Relaxed point defects in TeMnNa2O6 (P-31c)

Each is one defect in a periodic cell, named by the atoms that it adds and removes. Nearby atoms may have rearranged, and its site needn't be the most stable one. Unless it was free, the lattice is the bulk crystal's, which may come from another functional.

One O vacancy (Mn8Na16O47Te8), relaxed in r2SCAN+rVV10:
79
Lattice="10.1865 0 0 -5.0933 -8.8218 0 0 0 -10.4214" pbc="T T T"
Na 2.5 -7.39 -10.09
Na -0.022 -2.937 -10.069
Na 5.116 -2.901 -10.073
Na -2.606 -7.367 -10.046
O 3.15 -2.867 -8.977
O 0.592 -7.31 -8.9
O 5.563 -7.285 -8.919
O -1.626 -5.683 -8.91
O 0.858 -4.65 -8.93
O 5.946 -4.64 -8.852
O 8.178 -2.91 -8.938
O 0.968 -1.247 -8.946
O 6.063 -1.237 -8.915
O 3.476 -0.202 -8.913
O 8.552 -0.216 -8.907
Te 2.603 -4.493 -7.917
Mn 2.538 -1.499 -7.875
Te -0.034 -8.801 -7.828
Mn -0.023 -5.853 -7.834
Te 7.61 -4.401 -7.845
Mn 7.597 -1.464 -7.839
Te 10.159 -0.015 -7.842
Mn 5.093 -5.882 -7.711
O -0.636 -7.325 -6.751
O 1.484 -5.665 -6.753
O -0.991 -4.612 -6.767
O 1.982 -2.982 -6.843
O 7.001 -2.911 -6.769
O 4.077 -1.277 -6.777
O 9.167 -1.29 -6.778
O 1.558 -0.247 -6.77
O 6.663 -0.226 -6.754
O 4.447 -7.346 -6.738
O 6.655 -5.684 -6.722
O 4.153 -4.687 -6.632
Na -2.561 -7.393 -5.592
Na 2.498 -7.327 -5.588
Na 0.047 -2.956 -5.645
Na 5.075 -2.929 -5.591
Na -0.017 -5.878 -4.873
Na 2.547 -1.494 -4.885
Na 7.648 -1.472 -4.871
Na 5.079 -5.885 -4.805
O -1.602 -8.613 -3.693
O 3.491 -8.589 -3.689
O -4.101 -7.556 -3.691
O 0.986 -7.551 -3.685
O -1.948 -5.917 -3.703
O 3.135 -5.909 -3.676
O 0.954 -4.188 -3.693
O 6.045 -4.189 -3.69
O -1.548 -3.149 -3.71
O 3.54 -3.148 -3.678
O 0.6 -1.493 -3.703
O 5.698 -1.505 -3.691
Mn -2.543 -7.36 -2.621
Mn 2.54 -7.353 -2.61
Te -2.538 -4.414 -2.631
Te 2.541 -4.412 -2.605
Mn 0.001 -2.94 -2.631
Mn 5.096 -2.948 -2.613
Te 5.091 -0.009 -2.62
Te 10.183 -0.002 -2.621
O -0.947 -4.182 -1.557
O -0.607 -1.498 -1.554
O -3.506 -8.59 -1.541
O 1.593 -8.602 -1.542
O -0.998 -7.568 -1.544
O 4.095 -7.554 -1.535
O -3.121 -5.91 -1.546
O 1.949 -5.908 -1.514
O 4.141 -4.194 -1.527
O 6.651 -3.157 -1.542
O 1.547 -3.139 -1.544
O 4.5 -1.504 -1.541
Na -0.045 -5.882 -0.373
Na 5.168 -5.885 -0.427
Na 2.549 -1.465 -0.395
Na 7.639 -1.478 -0.391
